Relaxed crystal structures

Cs2SrBr4 (Cmce), relaxed in r2SCAN:
{"group": "Cmce", "cell": {"a": 8.139, "b": 17.984, "c": 8.699}, "sites": [["Cs", "8f", 0, 0.1406, 0.4726], ["Sr", "4a", 0, 0, 0], ["Br", "8e", 0.25, 0.481, 0.25], ["Br", "8f", 0, 0.1652, 0.0564]]}

Cs2SrI4 (Pbam), relaxed in r2SCAN:
{"group": "Pbam", "cell": {"a": 9.632, "b": 15.09, "c": 5.154}, "sites": [["Sr", "2a", 0, 0, 0], ["Cs", "4h", 0.0801, 0.323, 0.5], ["I", "4h", 0.2112, 0.0546, 0.5], ["I", "4g", 0.3674, 0.3025, 0]]}

K2SrBr4 (Pbam), relaxed in r2SCAN:
{"group": "Pbam", "cell": {"a": 8.176, "b": 13.518, "c": 4.656}, "sites": [["Sr", "2a", 0, 0, 0], ["K", "4h", 0.0827, 0.3167, 0.5], ["Br", "4h", 0.2362, 0.0468, 0.5], ["Br", "4g", 0.3637, 0.293, 0]]}

Na2SrBr4 (Pbam), relaxed in r2SCAN:
{"group": "Pbam", "cell": {"a": 7.623, "b": 13.203, "c": 4.387}, "sites": [["Sr", "2a", 0, 0, 0], ["Na", "4h", 0.0793, 0.3178, 0.5], ["Br", "4h", 0.2644, 0.039, 0.5], ["Br", "4g", 0.3581, 0.2854, 0]]}

Li2SrBr4 (P4122), relaxed in r2SCAN:
{"group": "P4_122", "cell": {"a": 8.369, "c": 11.658}, "sites": [["Li", "4a", 0, 0.2027, 0], ["Sr", "4b", 0.5, 0.222, 0], ["Li", "4c", 0.2505, 0.2505, 0.375], ["Br", "8d", 0.0132, 0.7699, 0.2656], ["Br", "8d", 0.5188, 0.2402, 0.2596]]}

Li2SrBr4 (P4122), relaxed in HSEsol:
{"group": "P4_122", "cell": {"a": 8.273, "c": 11.539}, "sites": [["Li", "4a", 0, 0.2038, 0], ["Sr", "4b", 0.5, 0.2211, 0], ["Li", "4c", 0.2498, 0.2498, 0.375], ["Br", "8d", 0.0136, 0.7709, 0.2671], ["Br", "8d", 0.5206, 0.2392, 0.2596]]}

Li2SrBr4 (C2/m), relaxed in r2SCAN:
{"group": "I2/m", "cell": {"a": 6.652, "b": 4.393, "c": 14.597, "beta": 107.37}, "sites": [["Sr", "2a", 0, 0, 0], ["Li", "4i", 0.4297, 0, 0.7204], ["Br", "4i", 0.7271, 0, 0.6355], ["Br", "4i", 0.7345, 0, 0.1383]]}

Li2CaBr4 (C2/m), relaxed in r2SCAN:
{"group": "I2/m", "cell": {"a": 6.766, "b": 4.152, "c": 13.966, "beta": 107.47}, "sites": [["Ca", "2a", 0, 0, 0], ["Li", "4i", 0.452, 0, 0.7307], ["Br", "4i", 0.7364, 0, 0.6296], ["Br", "4i", 0.7518, 0, 0.1345]]}

SrCa2O2(O2) (P4/nmm), relaxed in r2SCAN:
{"group": "P4/nmm", "origin": 2, "cell": {"a": 3.449, "c": 16.441}, "sites": [["Sr", "2c", 0.25, 0.25, 0.1064], ["Ca", "2c", 0.25, 0.25, 0.7146], ["Ca", "2c", 0.25, 0.25, 0.4274], ["O", "2c", 0.25, 0.25, 0.943], ["O", "2c", 0.25, 0.25, 0.8529], ["O", "2c", 0.25, 0.25, 0.2833], ["O", "2c", 0.25, 0.25, 0.5722]]}

Cs2SrI4 (Pbca), relaxed in r2SCAN:
{"group": "Pbca", "cell": {"a": 8.838, "b": 9.152, "c": 19.585}, "sites": [["Sr", "4a", 0, 0, 0], ["Cs", "8c", 0.004, 0.0616, 0.354], ["I", "8c", 0.205, 0.2923, 0.0248], ["I", "8c", 0.9371, 0.9852, 0.164]]}

Li2SrBr4 (Imma), relaxed in r2SCAN:
{"group": "Imma", "cell": {"a": 8.148, "b": 8.606, "c": 11.691}, "sites": [["Sr", "4a", 0, 0, 0], ["Li", "4d", 0.25, 0.25, 0.75], ["Li", "4e", 0, 0.25, 0.3614], ["Br", "8h", 0, 0.9809, 0.2569], ["Br", "8i", 0.2593, 0.25, 0.9922]]}

Li2SrBr4 (C2/m), relaxed in r2SCAN:
{"group": "C2/m", "cell": {"a": 13.906, "b": 4.504, "c": 7.129, "beta": 103.27}, "sites": [["Li", "4i", 0.3218, 0, 0.4139], ["Sr", "2a", 0, 0, 0], ["Br", "4i", 0.1355, 0, 0.409], ["Br", "4i", 0.3763, 0, 0.1055]]}

Li2SrBr4 (P-1), relaxed in r2SCAN:
{"group": "P-1", "cell": {"a": 7.389, "b": 7.62, "c": 8.046, "alpha": 106.51, "beta": 92.65, "gamma": 108.12}, "sites": [["Li", "2i", 0.0377, 0.2938, 0.0638], ["Li", "2i", 0.1163, 0.239, 0.584], ["Sr", "2i", 0.455, 0.7955, 0.7049], ["Br", "2i", 0.211, 0.4984, 0.872], ["Br", "2i", 0.2381, 0.9542, 0.4644], ["Br", "2i", 0.246, 0.4287, 0.3752], ["Br", "2i", 0.2469, 0.025, 0.9597]]}

Li2SrBr4 (Cmc21), relaxed in r2SCAN:
{"group": "Cmc2_1", "cell": {"a": 4.126, "b": 13.11, "c": 13.313}, "sites": [["Li", "4a", 0, 0.1218, 0], ["Li", "4a", 0, 0.1315, 0.3825], ["Sr", "4a", 0, 0.3871, 0.1815], ["Br", "4a", 0, 0.059, 0.1945], ["Br", "4a", 0, 0.2155, 0.8259], ["Br", "4a", 0, 0.2311, 0.5518], ["Br", "4a", 0, 0.4918, 0.9502]]}
